Relaxed structures: Cd3F2Br4

Hydrostatic pressure was applied to Cd3F2Br4. The atoms and the lattice relaxed at each pressure.

Cd3F2Br4 (I4/mmm), at 1.5 GPa, relaxed in PBE (VASP) (doubtful):
{"group": "I4/mmm", "cell": {"a": 7.947, "c": 8.547}, "sites": [["Br", "8h", 0.2387, 0.2387, 0.5], ["Cd", "2b", 0, 0, 0.5], ["Cd", "4c", 0, 0.5, 0], ["F", "4d", 0, 0.5, 0.25]]}

Cd3F2Br4 (I4/mmm), at 3 GPa, relaxed in PBE (VASP):
{"group": "I4/mmm", "cell": {"a": 7.821, "c": 8.469}, "sites": [["Br", "8h", 0.242, 0.242, 0.5], ["Cd", "2b", 0, 0, 0.5], ["Cd", "4c", 0, 0.5, 0], ["F", "4d", 0, 0.5, 0.25]]}

Cd3F2Br4 (I4/mmm), at 4.5 GPa, relaxed in PBE (VASP):
{"group": "I4/mmm", "cell": {"a": 7.718, "c": 8.401}, "sites": [["Br", "8h", 0.2448, 0.2448, 0.5], ["Cd", "2b", 0, 0, 0.5], ["Cd", "4c", 0, 0.5, 0], ["F", "4d", 0, 0.5, 0.25]]}
